Relaxed structures from a DFT study of these cases:
- bulk wurtzite Al0.67Sc0.33N; ordered alloy with zigzag chains of the rarer cation, stress-free
- bulk cubic perovskite SrRuO3; stress-free
- a shorted capacitor of wurtzite Al0.67Sc0.33N (0001) between SrO-ended SrRuO3(001) electrodes; 8 cation planes thick, ordered alloy with zigzag chains of the rarer cation, cubic perovskite SrRuO3 strained to fit the film, abrupt single-domain model

They can include metastable forms, forms that only their symmetry keeps from distorting, and reference structures, such as a clean host or a free molecule. Many lattices were held, and may come from another functional. Learned potentials proposed many of the starting structures, and made any amorphous part.

A periodic stack of film and electrode (48 Al, 72 N, 50 O, 15 Ru, 24 Sc and 20 Sr atoms), relaxed in r2SCAN+rVV10 with its third lattice vector free:
229
Lattice="5.6364 0 0 -2.8182 14.7152 0 -0.9783 -0.0307 33.4316" pbc="T T T"
Al 2.824 8.113 -0.001
N 1.878 9.787 -0.001
Al 2.809 11.464 0.012
Al 2.733 1.7 0.058
Al -0.082 3.158 0.054
Sc -0.186 9.814 0.173
N 0.127 6.748 1.818
N 0.121 12.831 1.815
N 2.842 1.761 1.935
N 0.024 3.095 1.933
N 2.958 7.962 1.907
N 2.95 11.614 1.914
Sc -0.932 4.954 2.008
Sc -0.943 14.623 2.005
N 5.458 0 2.336
N 2.645 4.858 2.319
N -0.169 9.794 2.341
Sc 1.988 9.784 2.261
Al 1.858 6.562 2.432
Al 1.849 13.016 2.442
Al 4.613 1.671 2.493
Al 1.797 3.188 2.49
Al -0.945 8.069 2.529
Al -0.951 11.515 2.536
N 4.544 1.791 4.397
N 1.727 3.074 4.393
N 1.754 6.696 4.355
N -1.052 7.976 4.407
N -1.058 11.605 4.41
N 1.746 12.88 4.363
Sc 2.74 4.879 4.559
Sc -2.901 14.698 4.565
Sc -0.078 9.791 4.699
N 2.023 9.787 4.671
N -0.819 4.899 4.765
N -0.823 14.681 4.771
Al 2.786 1.663 4.935
Al -0.03 3.2 4.934
Al 2.813 8.092 4.945
Al 2.808 11.485 4.947
Al 0.013 6.571 4.952
Al 0.005 13.009 4.958
N 2.878 1.777 6.847
N 0.061 3.087 6.846
N 2.899 7.986 6.844
N 2.894 11.589 6.847
N 0.091 6.691 6.853
N 0.085 12.888 6.857
Sc -0.91 4.895 7.042
Sc -0.913 14.685 7.045
N -0.169 9.79 7.105
N 2.642 4.885 7.197
Sc 1.931 9.787 7.161
N -2.998 14.692 7.198
Al 4.643 1.668 7.367
Al 1.826 3.195 7.368
Al 1.843 6.576 7.398
Al -0.97 8.102 7.385
Al -0.974 11.475 7.388
Al 1.838 13 7.398
N 4.556 1.783 9.275
N 1.738 3.081 9.276
N 1.759 6.684 9.312
N -1.055 7.984 9.292
N -1.058 11.593 9.293
N 1.756 12.893 9.313
Sc 2.726 4.875 9.493
N 2.028 9.789 9.507
Sc -2.914 14.702 9.494
N -0.821 4.901 9.641
Sc -0.076 9.789 9.571
N -0.823 14.677 9.642
Al 2.795 1.666 9.795
Al -0.023 3.197 9.793
Al 0.001 6.582 9.844
Al 2.815 8.111 9.824
Al 2.813 11.467 9.825
Al -0.002 12.996 9.844
N 2.868 1.779 11.691
N 0.05 3.084 11.69
N 2.888 7.999 11.735
N 2.886 11.578 11.737
N 0.091 6.69 11.808
N -0.17 9.79 11.768
N 0.088 12.888 11.808
Sc -0.901 4.877 11.928
Sc -0.903 14.701 11.929
Sc 1.873 9.788 12.042
N -0.194 0.004 12.072
N 2.627 4.859 12.071
Al 4.61 1.709 12.241
Al 1.791 3.155 12.24
Al -0.966 8.175 12.212
Al -0.967 11.403 12.214
Al 1.874 6.573 12.281
Al 1.87 13.004 12.281
N -1.029 8.11 14.101
N -1.032 11.468 14.103
N 4.508 1.875 14.152
N 1.689 2.991 14.151
Sc -0.078 0.116 14.311
Sc 2.744 4.747 14.312
N 1.829 6.684 14.28
N 1.965 9.789 14.313
N 1.825 12.893 14.281
N -0.779 4.894 14.438
N -0.782 14.686 14.435
Al -0.051 6.629 14.531
Al -0.055 12.95 14.533
Al 2.874 8.228 14.679
Al 2.871 11.351 14.68
Al 2.801 1.681 14.791
Al -0.014 3.184 14.796
Sc -0.058 9.789 14.782
Al 1.874 6.52 16.293
Al 1.87 13.06 16.293
N -0.195 -0.008 16.513
N 2.627 4.874 16.517
N 0.085 6.739 16.458
N 0.081 12.844 16.463
Sc -0.96 4.989 16.632
N 2.903 8.003 16.626
N 2.9 11.577 16.626
Sc -0.965 14.595 16.627
N 2.817 1.731 16.768
N 0.003 3.135 16.778
N -0.246 9.789 17.012
Al 4.671 1.525 17.287
Al 1.861 3.339 17.294
Al -0.96 8.006 17.306
Sc 1.916 9.789 17.259
Al -0.962 11.571 17.308
O 4.774 1.321 19.039
O 2.016 3.537 19.047
O -0.992 7.375 18.971
O -0.985 12.184 18.977
O 2.105 9.798 19.176
Sr 2.103 7.026 19.539
Sr 2.071 12.533 19.54
Sr 2.056 1.144 19.711
Sr -0.817 3.706 19.714
Sr -0.804 9.786 19.834
O 0.618 5.421 20.683
O 0.632 14.136 20.764
O -2.209 14.166 20.779
O 3.418 5.406 20.867
Ru 4.83 0.891 21.138
Ru 1.994 3.956 21.146
Ru -0.781 6.84 21.105
Ru -0.815 12.733 21.109
O 0.654 8.271 21.19
O 0.626 11.288 21.248
O 0.588 2.434 21.342
Ru 2.022 9.781 21.253
O 3.405 2.405 21.411
O -2.2 8.302 21.374
O -2.237 11.292 21.379
O -0.689 6.561 23.03
O -0.757 13.079 23.043
O 4.844 0.586 23.06
O 1.968 4.213 23.059
Sr 2.09 6.887 23.135
O 1.939 9.74 23.133
Sr 1.935 12.722 23.123
Sr 2.045 0.967 23.189
Sr -0.789 3.856 23.185
Sr -0.822 9.88 23.179
O 0.674 2.332 24.701
O 3.496 2.488 24.736
O -2.419 11.496 24.815
Ru -0.775 6.798 24.943
O -1.914 8.561 24.895
O 0.407 11.119 24.906
Ru -0.799 0.963 24.971
Ru 1.989 3.91 24.959
O 3.183 5.57 25.044
O 0.91 8.019 24.978
Ru 2.03 9.771 24.981
Ru -0.844 12.773 24.982
O 0.349 5.075 25.142
O 0.613 14.229 25.17
O -2.176 14.289 25.179
O 2.023 3.598 26.845
O -0.81 6.906 26.767
Sr -0.768 9.759 26.849
O 2.092 9.85 26.819
O -0.794 12.559 26.836
Sr 1.993 12.817 26.782
Sr 1.956 0.964 26.855
O -0.802 1.271 26.873
Sr -0.837 3.836 26.914
Sr 1.983 6.748 26.864
O -2.342 14.102 28.436
O 0.627 5.336 28.514
O 3.457 5.265 28.474
O 0.447 14.416 28.495
Ru -0.829 6.816 28.639
O -2.377 8.132 28.64
O 0.438 8.448 28.664
Ru 2.062 9.808 28.712
O 0.946 11.539 28.706
Ru -0.712 12.693 28.71
Ru -0.802 0.925 28.817
Ru 2.024 3.869 28.818
O -1.855 10.959 28.871
O 0.664 2.385 29.047
O 3.495 2.477 29.1
Sr 2.003 6.964 30.444
O -0.864 6.676 30.456
O 1.943 9.693 30.525
O -0.82 13.024 30.466
Sr 2.032 0.871 30.589
Sr -0.815 4.051 30.604
Sr -0.82 9.48 30.616
Sr 2.285 12.477 30.556
O -0.769 0.402 30.656
O 2.041 4.392 30.675
Sc 4.632 0.117 32.743
N 3.452 1.822 32.794
N 0.638 2.979 32.795
Sc 1.818 4.688 32.77
N 0.894 6.583 32.775
N -2.007 8.078 32.763
N -2.028 11.466 32.751
N 0.892 12.939 32.782
N -1.775 4.873 33.241
N -1.789 14.647 33.243
Al -0.927 6.598 33.292
Al -0.931 12.93 33.286
